Relaxed structures from a DFT study of the Ni vacancy on Al/Ni-terminated D513 Ni2Al3(01-11)

They can include metastable forms and reference structures, such as a clean host or a free molecule. Learned potentials proposed many of the starting structures, and made any amorphous part.

A slab (Al50Ni34), relaxed in r2SCAN with the first 35 atoms held:
84
Lattice="10.015 -5.9765 0 10.015 5.9765 0 0 0 24" pbc="T T F"
Ni 2.003 1.185 6.5
Ni 6.009 1.185 6.5
Ni 10.015 1.185 6.5
Ni 14.021 1.185 6.5
Ni 18.027 1.185 6.5
Al 6.009 -3.306 6.861
Al 10.015 -3.306 6.861
Al 14.021 -3.306 6.861
Al 8.012 2.671 6.861
Al 12.018 2.671 6.861
Al 2.003 -0.788 7.906
Al 6.009 -0.788 7.906
Al 10.015 -0.788 7.906
Al 14.021 -0.788 7.906
Al 18.027 -0.788 7.906
Ni 10.015 -5.278 8.267
Ni 4.006 0.698 8.267
Ni 8.012 0.698 8.267
Ni 12.018 0.698 8.267
Ni 16.024 0.698 8.267
Al 8.012 -4.028 8.796
Al 12.018 -4.028 8.796
Al 6.009 1.949 8.796
Al 10.015 1.949 8.796
Al 14.021 1.949 8.796
Ni 6.009 -2.778 9.325
Ni 10.015 -2.778 9.325
Ni 14.021 -2.778 9.325
Ni 8.012 3.199 9.325
Ni 12.018 3.199 9.325
Al 4.006 -1.292 9.686
Al 8.012 -1.292 9.686
Al 12.018 -1.292 9.686
Al 16.024 -1.292 9.686
Al 10.015 4.685 9.686
Al 10.02 -4.761 10.705
Al 4.001 1.216 10.706
Al 8.014 1.221 10.706
Al 12.018 1.22 10.702
Al 16.021 1.222 10.706
Ni 8.008 -3.269 11.075
Ni 12.018 -3.277 11.111
Ni 6.013 2.707 11.075
Ni 10.015 2.71 11.083
Ni 14.021 2.71 11.083
Al 6.001 -2.014 11.622
Al 10.015 -2.023 11.625
Al 14.02 -2.024 11.625
Al 8.02 3.962 11.623
Al 12.018 3.954 11.6
Ni 8.018 -0.755 12.144
Ni 16.018 -0.755 12.144
Ni 12.018 -0.739 12.141
Ni 3.993 -0.746 12.16
Ni 10.028 5.231 12.16
Al 2.002 0.707 12.536
Al 6.009 0.699 12.476
Al 10.014 0.705 12.486
Al 14.021 0.704 12.486
Al 18.026 0.699 12.476
Al 7.976 -2.724 13.5
Al 12.018 -2.686 13.531
Al 10.006 3.248 13.543
Al 14.029 3.247 13.542
Al 6.044 3.252 13.499
Ni 5.997 -1.28 13.906
Ni 10.012 -1.28 13.914
Ni 14.023 -1.28 13.914
Ni 8.023 4.697 13.907
Ni 12.018 4.665 13.861
Al 3.959 -0.135 14.583
Al 7.989 -0.134 14.593
Al 12.018 -0.117 14.588
Al 16.046 -0.134 14.592
Al 10.062 5.842 14.582
Ni 8.068 -4.789 14.815
Ni 5.953 1.187 14.816
Ni 10.007 1.19 14.822
Ni 14.028 1.191 14.823
Al 9.949 -3.394 15.038
Al 14.088 -3.394 15.04
Al 6.028 -3.45 15.064
Al 7.992 2.526 15.064
Al 12.017 2.556 15.075

A slab (Al50Ni34), relaxed in r2SCAN with the first 35 atoms held:
84
Lattice="10.015 -5.9765 0 10.015 5.9765 0 0 0 24" pbc="T T F"
Ni 2.003 1.185 6.5
Ni 6.009 1.185 6.5
Ni 10.015 1.185 6.5
Ni 14.021 1.185 6.5
Ni 18.027 1.185 6.5
Al 6.009 -3.306 6.861
Al 10.015 -3.306 6.861
Al 14.021 -3.306 6.861
Al 8.012 2.671 6.861
Al 12.018 2.671 6.861
Al 2.003 -0.788 7.906
Al 6.009 -0.788 7.906
Al 10.015 -0.788 7.906
Al 14.021 -0.788 7.906
Al 18.027 -0.788 7.906
Ni 10.015 -5.278 8.267
Ni 4.006 0.698 8.267
Ni 8.012 0.698 8.267
Ni 12.018 0.698 8.267
Ni 16.024 0.698 8.267
Al 8.012 -4.028 8.796
Al 12.018 -4.028 8.796
Al 6.009 1.949 8.796
Al 10.015 1.949 8.796
Al 14.021 1.949 8.796
Ni 6.009 -2.778 9.325
Ni 10.015 -2.778 9.325
Ni 14.021 -2.778 9.325
Ni 8.012 3.199 9.325
Ni 12.018 3.199 9.325
Al 4.006 -1.292 9.686
Al 8.012 -1.292 9.686
Al 12.018 -1.292 9.686
Al 16.024 -1.292 9.686
Al 10.015 4.685 9.686
Al 10.02 -4.754 10.704
Al 4.006 1.224 10.698
Al 8.007 1.223 10.704
Al 12.034 1.218 10.715
Al 16.008 1.218 10.715
Ni 8.008 -3.271 11.083
Ni 12.036 -3.256 11.099
Ni 5.991 2.72 11.099
Ni 10.019 2.705 11.083
Ni 14.021 2.7 11.081
Al 6.006 -2.031 11.626
Al 10.002 -2.034 11.625
Al 14.021 -1.97 11.645
Al 8.024 3.943 11.625
Al 12.021 3.946 11.626
Ni 4.006 -0.751 12.145
Ni 8.012 -0.755 12.142
Ni 12 -0.769 12.13
Ni 16.041 -0.769 12.13
Ni 10.015 5.221 12.142
Al 2.006 0.698 12.467
Al 6.005 0.698 12.467
Al 10.005 0.707 12.481
Al 14.021 0.652 12.543
Al 18.037 0.707 12.481
Al 8.017 -2.717 13.53
Al 11.993 -2.738 13.519
Al 6.034 3.238 13.519
Al 10.01 3.26 13.53
Al 14.021 3.252 13.505
Ni 6.022 -1.258 13.901
Ni 10.059 -1.273 13.913
Ni 7.967 4.704 13.913
Ni 12.005 4.719 13.901
Al 12.087 -0.04 14.455
Al 15.955 -0.041 14.455
Al 4.006 -0.2 14.61
Al 8.04 -0.137 14.587
Al 9.986 5.839 14.587
Ni 7.994 -4.769 14.831
Ni 12.001 -4.778 14.807
Ni 6.025 1.198 14.807
Ni 10.033 1.208 14.831
Ni 14.021 1.308 14.869
Al 6.023 -3.369 15.097
Al 9.996 -3.432 15.075
Al 4.006 2.383 15.061
Al 8.031 2.545 15.075
Al 12.003 2.608 15.097

A slab (Al50Ni34), relaxed in r2SCAN with the first 35 atoms held:
84
Lattice="10.015 -5.9765 0 10.015 5.9765 0 0 0 24" pbc="T T F"
Ni 2.003 1.185 6.5
Ni 6.009 1.185 6.5
Ni 10.015 1.185 6.5
Ni 14.021 1.185 6.5
Ni 18.027 1.185 6.5
Al 6.009 -3.306 6.861
Al 10.015 -3.306 6.861
Al 14.021 -3.306 6.861
Al 8.012 2.671 6.861
Al 12.018 2.671 6.861
Al 2.003 -0.788 7.906
Al 6.009 -0.788 7.906
Al 10.015 -0.788 7.906
Al 14.021 -0.788 7.906
Al 18.027 -0.788 7.906
Ni 10.015 -5.278 8.267
Ni 4.006 0.698 8.267
Ni 8.012 0.698 8.267
Ni 12.018 0.698 8.267
Ni 16.024 0.698 8.267
Al 8.012 -4.028 8.796
Al 12.018 -4.028 8.796
Al 6.009 1.949 8.796
Al 10.015 1.949 8.796
Al 14.021 1.949 8.796
Ni 6.009 -2.778 9.325
Ni 10.015 -2.778 9.325
Ni 14.021 -2.778 9.325
Ni 8.012 3.199 9.325
Ni 12.018 3.199 9.325
Al 4.006 -1.292 9.686
Al 8.012 -1.292 9.686
Al 12.018 -1.292 9.686
Al 16.024 -1.292 9.686
Al 10.015 4.685 9.686
Al 10.019 -4.755 10.701
Al 4.006 1.218 10.699
Al 8.009 1.222 10.701
Al 12.011 1.218 10.707
Al 16.031 1.218 10.707
Ni 8.011 -3.27 11.084
Ni 12.027 -3.263 11.097
Ni 6 2.714 11.098
Ni 10.016 2.707 11.084
Ni 14.021 2.713 11.071
Al 6.01 -2.035 11.635
Al 10.019 -2.021 11.629
Al 14.021 -1.995 11.582
Al 12.017 3.942 11.635
Al 8.008 3.956 11.629
Ni 4.006 -0.768 12.128
Ni 8.012 -0.75 12.137
Ni 10.016 5.227 12.137
Ni 12.05 -0.763 12.2
Ni 15.992 -0.763 12.2
Al 14.021 0.744 12.447
Al 2.004 0.69 12.473
Al 6.008 0.69 12.473
Al 10.001 0.722 12.494
Al 18.042 0.722 12.494
Al 11.985 -2.796 13.524
Al 8.022 -2.701 13.534
Al 6.043 3.181 13.525
Al 14.021 3.248 13.538
Al 10.006 3.275 13.534
Ni 5.996 -1.272 13.915
Ni 10.008 -1.253 13.899
Ni 8.02 4.724 13.899
Ni 12.032 4.705 13.915
Al 14.021 -1.278 14.238
Al 4.007 -0.057 14.509
Al 8.011 -0.123 14.579
Al 11.868 0.023 14.584
Al 16.174 0.023 14.584
Al 10.016 5.854 14.579
Ni 11.958 -4.808 14.812
Ni 8.086 -4.704 14.85
Ni 14.021 1.135 14.814
Ni 6.07 1.169 14.812
Ni 9.941 1.273 14.85
Al 6.024 -3.373 15.096
Al 10.029 -3.368 15.098
Al 7.999 2.61 15.099
Al 12.004 2.604 15.097

A slab (Al50Ni34), relaxed in r2SCAN with the first 35 atoms held:
84
Lattice="10.015 -5.9765 0 10.015 5.9765 0 0 0 24" pbc="T T F"
Ni 2.003 1.185 6.5
Ni 6.009 1.185 6.5
Ni 10.015 1.185 6.5
Ni 14.021 1.185 6.5
Ni 18.027 1.185 6.5
Al 6.009 -3.306 6.861
Al 10.015 -3.306 6.861
Al 14.021 -3.306 6.861
Al 8.012 2.671 6.861
Al 12.018 2.671 6.861
Al 2.003 -0.788 7.906
Al 6.009 -0.788 7.906
Al 10.015 -0.788 7.906
Al 14.021 -0.788 7.906
Al 18.027 -0.788 7.906
Ni 10.015 -5.278 8.267
Ni 4.006 0.698 8.267
Ni 8.012 0.698 8.267
Ni 12.018 0.698 8.267
Ni 16.024 0.698 8.267
Al 8.012 -4.028 8.796
Al 12.018 -4.028 8.796
Al 6.009 1.949 8.796
Al 10.015 1.949 8.796
Al 14.021 1.949 8.796
Ni 6.009 -2.778 9.325
Ni 10.015 -2.778 9.325
Ni 14.021 -2.778 9.325
Ni 8.012 3.199 9.325
Ni 12.018 3.199 9.325
Al 4.006 -1.292 9.686
Al 8.012 -1.292 9.686
Al 12.018 -1.292 9.686
Al 16.024 -1.292 9.686
Al 10.015 4.685 9.686
Al 10.004 -4.766 10.682
Al 3.998 1.226 10.715
Al 8.028 1.228 10.698
Al 12.007 1.225 10.71
Al 16.046 1.22 10.723
Ni 8.01 -3.276 11.1
Ni 12.017 -3.273 11.097
Ni 6.009 2.716 11.086
Ni 10.018 2.717 11.1
Ni 14.015 2.71 11.077
Al 5.997 -1.996 11.595
Al 10.013 -2.015 11.614
Al 14.027 -2.015 11.626
Al 8.013 3.962 11.59
Al 12.012 3.965 11.628
Ni 12.014 -0.752 12.142
Ni 8.014 -0.718 12.127
Ni 10.006 5.218 12.131
Ni 4.001 -0.737 12.156
Ni 16.037 -0.735 12.161
Al 1.947 0.701 12.494
Al 6.018 0.708 12.474
Al 10.022 0.723 12.515
Al 14.014 0.69 12.476
Al 18.104 0.73 12.599
Al 7.946 -2.656 13.457
Al 12.047 -2.711 13.531
Al 6.016 3.245 13.527
Al 13.99 3.243 13.479
Al 10.048 3.333 13.621
Ni 8 4.643 13.848
Ni 6.039 -1.297 13.9
Ni 10.018 -1.328 13.908
Ni 14.024 -1.302 13.923
Ni 12.038 4.736 13.943
Ni 9.866 -5.869 14.367
Al 4.112 -0.208 14.6
Al 8.042 -0.127 14.591
Al 12.035 -0.14 14.598
Al 16.057 -0.142 14.568
Al 9.873 -3.575 14.834
Ni 6.03 1.186 14.808
Ni 10.044 1.199 14.839
Ni 14.079 1.183 14.819
Al 5.928 -3.39 15.055
Al 14.068 -3.447 15.084
Al 8.019 2.534 15.056
Al 12.067 2.516 15.075
Al 1.868 0.841 15.271

A slab (Al50Ni34), relaxed in r2SCAN with the first 35 atoms held:
84
Lattice="10.015 -5.9765 0 10.015 5.9765 0 0 0 24" pbc="T T F"
Ni 2.003 1.185 6.5
Ni 6.009 1.185 6.5
Ni 10.015 1.185 6.5
Ni 14.021 1.185 6.5
Ni 18.027 1.185 6.5
Al 6.009 -3.306 6.861
Al 10.015 -3.306 6.861
Al 14.021 -3.306 6.861
Al 8.012 2.671 6.861
Al 12.018 2.671 6.861
Al 2.003 -0.788 7.906
Al 6.009 -0.788 7.906
Al 10.015 -0.788 7.906
Al 14.021 -0.788 7.906
Al 18.027 -0.788 7.906
Ni 10.015 -5.278 8.267
Ni 4.006 0.698 8.267
Ni 8.012 0.698 8.267
Ni 12.018 0.698 8.267
Ni 16.024 0.698 8.267
Al 8.012 -4.028 8.796
Al 12.018 -4.028 8.796
Al 6.009 1.949 8.796
Al 10.015 1.949 8.796
Al 14.021 1.949 8.796
Ni 6.009 -2.778 9.325
Ni 10.015 -2.778 9.325
Ni 14.021 -2.778 9.325
Ni 8.012 3.199 9.325
Ni 12.018 3.199 9.325
Al 4.006 -1.292 9.686
Al 8.012 -1.292 9.686
Al 12.018 -1.292 9.686
Al 16.024 -1.292 9.686
Al 10.015 4.685 9.686
Al 10.015 -4.758 10.677
Al 3.998 1.218 10.714
Al 8.017 1.22 10.695
Al 12.013 1.22 10.695
Al 16.032 1.219 10.715
Ni 8.025 -3.276 11.109
Ni 12.005 -3.276 11.109
Ni 6.005 2.705 11.086
Ni 10.015 2.724 11.081
Ni 14.025 2.705 11.086
Al 6.024 -2.037 11.635
Al 10.015 -1.985 11.596
Al 14.006 -2.036 11.635
Al 8.007 3.937 11.638
Al 12.023 3.936 11.638
Ni 8.015 -0.748 12.143
Ni 12.015 -0.748 12.143
Ni 10.015 5.197 12.055
Ni 4.009 -0.75 12.154
Ni 16.021 -0.749 12.154
Al 1.957 0.692 12.477
Al 6.022 0.685 12.476
Al 14.008 0.685 12.476
Al 18.073 0.692 12.477
Al 10.015 0.796 12.481
Al 5.983 3.24 13.518
Al 14.047 3.24 13.518
Al 8.193 -2.724 13.593
Al 11.837 -2.723 13.593
Al 10.015 3.416 13.645
Ni 10.015 -1.122 13.82
Ni 6.088 -1.32 13.908
Ni 13.942 -1.32 13.907
Ni 2.085 -1.244 13.926
Ni 7.93 4.732 13.926
Ni 10.015 -5.96 14.239
Al 4.131 -0.21 14.606
Al 15.898 -0.212 14.609
Al 8.026 -0.108 14.609
Al 12.005 -0.109 14.609
Ni 6.009 1.205 14.806
Ni 14.021 1.204 14.806
Ni 10.015 1.266 14.819
Al 6.032 -3.451 15.025
Al 13.998 -3.45 15.025
Al 7.992 2.556 15.053
Al 12.038 2.556 15.052
Al 1.804 0.932 15.212
Al 18.226 0.933 15.212

A slab (Al50Ni34), relaxed in r2SCAN with the first 35 atoms held:
84
Lattice="10.015 -5.9765 0 10.015 5.9765 0 0 0 24" pbc="T T F"
Ni 2.003 1.185 6.5
Ni 6.009 1.185 6.5
Ni 10.015 1.185 6.5
Ni 14.021 1.185 6.5
Ni 18.027 1.185 6.5
Al 6.009 -3.306 6.861
Al 10.015 -3.306 6.861
Al 14.021 -3.306 6.861
Al 8.012 2.671 6.861
Al 12.018 2.671 6.861
Al 2.003 -0.788 7.906
Al 6.009 -0.788 7.906
Al 10.015 -0.788 7.906
Al 14.021 -0.788 7.906
Al 18.027 -0.788 7.906
Ni 10.015 -5.278 8.267
Ni 4.006 0.698 8.267
Ni 8.012 0.698 8.267
Ni 12.018 0.698 8.267
Ni 16.024 0.698 8.267
Al 8.012 -4.028 8.796
Al 12.018 -4.028 8.796
Al 6.009 1.949 8.796
Al 10.015 1.949 8.796
Al 14.021 1.949 8.796
Ni 6.009 -2.778 9.325
Ni 10.015 -2.778 9.325
Ni 14.021 -2.778 9.325
Ni 8.012 3.199 9.325
Ni 12.018 3.199 9.325
Al 4.006 -1.292 9.686
Al 8.012 -1.292 9.686
Al 12.018 -1.292 9.686
Al 16.024 -1.292 9.686
Al 10.015 4.685 9.686
Al 10.014 -4.752 10.704
Al 4.019 1.221 10.696
Al 8.008 1.224 10.71
Al 12.036 1.225 10.705
Al 16.006 1.219 10.72
Ni 8.01 -3.267 11.081
Ni 12.04 -3.274 11.122
Ni 5.991 2.722 11.1
Ni 10.015 2.709 11.087
Ni 14.028 2.703 11.087
Al 6.014 -2.024 11.63
Al 10.002 -2.004 11.615
Al 14.022 -1.93 11.594
Al 8.021 3.944 11.63
Al 12.022 3.93 11.609
Ni 4.004 -0.751 12.143
Ni 16.032 -0.768 12.143
Ni 11.998 -0.728 12.11
Ni 10.021 5.227 12.143
Ni 8.025 -0.75 12.159
Al 2.014 0.659 12.466
Al 6.006 0.701 12.475
Al 10.017 0.715 12.495
Al 18.038 0.707 12.478
Al 14.022 0.665 12.559
Al 11.998 -2.718 13.419
Al 8.048 -2.718 13.52
Al 5.991 3.245 13.518
Al 9.989 3.261 13.55
Al 14.041 3.256 13.526
Ni 6.008 -1.258 13.903
Ni 7.972 4.698 13.913
Ni 12.008 4.689 13.856
Ni 10.049 -1.254 13.957
Al 12.125 -0.061 14.5
Al 16.026 0.012 14.453
Al 3.96 -0.145 14.559
Al 7.971 -0.088 14.575
Al 10.038 5.858 14.558
Ni 8.094 -4.752 14.833
Ni 10.013 1.204 14.836
Ni 5.88 1.262 14.818
Ni 14.051 1.314 14.886
Al 6.076 -3.371 15.102
Al 7.98 2.541 15.074
Al 12.001 2.606 15.091
Al 9.959 -3.348 15.243
Al 13.935 -3.474 15.345
Ni 11.99 -2.196 15.59

A slab (Al50Ni34), relaxed in r2SCAN with the first 35 atoms held:
84
Lattice="10.015 -5.9765 0 10.015 5.9765 0 0 0 24" pbc="T T F"
Ni 2.003 1.185 6.5
Ni 6.009 1.185 6.5
Ni 10.015 1.185 6.5
Ni 14.021 1.185 6.5
Ni 18.027 1.185 6.5
Al 6.009 -3.306 6.861
Al 10.015 -3.306 6.861
Al 14.021 -3.306 6.861
Al 8.012 2.671 6.861
Al 12.018 2.671 6.861
Al 2.003 -0.788 7.906
Al 6.009 -0.788 7.906
Al 10.015 -0.788 7.906
Al 14.021 -0.788 7.906
Al 18.027 -0.788 7.906
Ni 10.015 -5.278 8.267
Ni 4.006 0.698 8.267
Ni 8.012 0.698 8.267
Ni 12.018 0.698 8.267
Ni 16.024 0.698 8.267
Al 8.012 -4.028 8.796
Al 12.018 -4.028 8.796
Al 6.009 1.949 8.796
Al 10.015 1.949 8.796
Al 14.021 1.949 8.796
Ni 6.009 -2.778 9.325
Ni 10.015 -2.778 9.325
Ni 14.021 -2.778 9.325
Ni 8.012 3.199 9.325
Ni 12.018 3.199 9.325
Al 4.006 -1.292 9.686
Al 8.012 -1.292 9.686
Al 12.018 -1.292 9.686
Al 16.024 -1.292 9.686
Al 10.015 4.685 9.686
Al 10.004 -4.751 10.691
Al 4.026 1.22 10.688
Al 8.005 1.224 10.698
Al 12.017 1.22 10.711
Al 16.023 1.222 10.711
Ni 8.007 -3.263 11.08
Ni 12.027 -3.273 11.118
Ni 6.001 2.724 11.101
Ni 10.015 2.711 11.085
Ni 14.025 2.707 11.08
Al 6.012 -2.023 11.634
Al 10.005 -1.99 11.611
Al 14.023 -1.986 11.612
Al 8.017 3.945 11.64
Al 12.02 3.925 11.622
Ni 4.005 -0.761 12.122
Ni 10.019 5.235 12.133
Ni 16.015 -0.762 12.173
Ni 8.019 -0.741 12.156
Ni 12.034 -0.748 12.166
Al 2.009 0.645 12.417
Al 6.01 0.705 12.477
Al 9.977 0.742 12.495
Al 14.033 0.715 12.487
Al 18.044 0.724 12.48
Al 11.944 -2.836 13.439
Al 8.033 -2.705 13.509
Al 6.008 3.21 13.537
Al 14.034 3.246 13.538
Al 10.016 3.301 13.551
Ni 6.006 -1.261 13.916
Ni 10.026 -1.224 13.935
Ni 8.028 4.743 13.899
Ni 12.039 4.734 13.871
Al 13.944 -1.327 14.431
Al 11.913 0.239 14.413
Al 3.992 -0.076 14.483
Al 16.163 0.052 14.528
Al 10.08 5.933 14.532
Al 8.006 -0.091 14.573
Ni 8.134 -4.699 14.841
Ni 6.031 1.181 14.808
Ni 14.052 1.195 14.855
Ni 9.94 1.321 14.873
Al 6.063 -3.353 15.115
Al 7.981 2.629 15.09
Al 12.017 2.733 15.177
Al 9.925 -3.27 15.273
Ni 11.827 -1.866 15.479

A slab (Al50Ni34), relaxed in r2SCAN with the first 35 atoms held:
84
Lattice="10.015 -5.9765 0 10.015 5.9765 0 0 0 24" pbc="T T F"
Ni 2.003 1.185 6.5
Ni 6.009 1.185 6.5
Ni 10.015 1.185 6.5
Ni 14.021 1.185 6.5
Ni 18.027 1.185 6.5
Al 6.009 -3.306 6.861
Al 10.015 -3.306 6.861
Al 14.021 -3.306 6.861
Al 8.012 2.671 6.861
Al 12.018 2.671 6.861
Al 2.003 -0.788 7.906
Al 6.009 -0.788 7.906
Al 10.015 -0.788 7.906
Al 14.021 -0.788 7.906
Al 18.027 -0.788 7.906
Ni 10.015 -5.278 8.267
Ni 4.006 0.698 8.267
Ni 8.012 0.698 8.267
Ni 12.018 0.698 8.267
Ni 16.024 0.698 8.267
Al 8.012 -4.028 8.796
Al 12.018 -4.028 8.796
Al 6.009 1.949 8.796
Al 10.015 1.949 8.796
Al 14.021 1.949 8.796
Ni 6.009 -2.778 9.325
Ni 10.015 -2.778 9.325
Ni 14.021 -2.778 9.325
Ni 8.012 3.199 9.325
Ni 12.018 3.199 9.325
Al 4.006 -1.292 9.686
Al 8.012 -1.292 9.686
Al 12.018 -1.292 9.686
Al 16.024 -1.292 9.686
Al 10.015 4.685 9.686
Al 4.007 1.177 10.625
Al 10.022 -4.755 10.708
Al 8.005 1.221 10.709
Al 12.023 1.229 10.71
Al 16.019 1.23 10.71
Ni 8.005 -3.262 11.077
Ni 12.05 -3.278 11.121
Ni 5.977 2.699 11.12
Ni 10.021 2.714 11.078
Ni 14.021 2.723 11.096
Al 14.021 -1.895 11.546
Al 5.995 -2.002 11.605
Al 10.016 -2.026 11.623
Al 8.011 3.951 11.622
Al 12.032 3.973 11.606
Ni 4.006 -0.685 12.219
Ni 8.009 -0.747 12.161
Ni 12.015 -0.727 12.154
Ni 16.027 -0.727 12.153
Ni 10.018 5.229 12.161
Al 10.01 0.697 12.48
Al 14.021 0.714 12.518
Al 18.032 0.698 12.478
Al 1.952 0.687 12.58
Al 6.061 0.689 12.584
Ni 4.005 2.022 12.865
Al 7.985 -2.744 13.51
Al 11.993 -2.694 13.531
Al 10.04 3.233 13.513
Al 6.036 3.284 13.527
Al 14.021 3.261 13.583
Ni 14.021 -1.373 13.929
Ni 5.999 -1.341 13.885
Ni 10.005 -1.306 13.918
Ni 12.027 4.635 13.885
Ni 8.023 4.674 13.917
Al 7.963 -0.164 14.604
Al 12.005 -0.147 14.604
Al 16.037 -0.148 14.605
Al 4.004 -0.028 14.589
Al 10.066 5.816 14.603
Ni 9.968 1.152 14.819
Ni 14.021 1.152 14.841
Ni 18.072 1.151 14.818
Al 9.958 -3.446 15.032
Al 8.062 2.528 15.031
Al 6.033 -3.477 15.073
Al 11.995 2.499 15.072
Al 14.033 -3.439 15.238
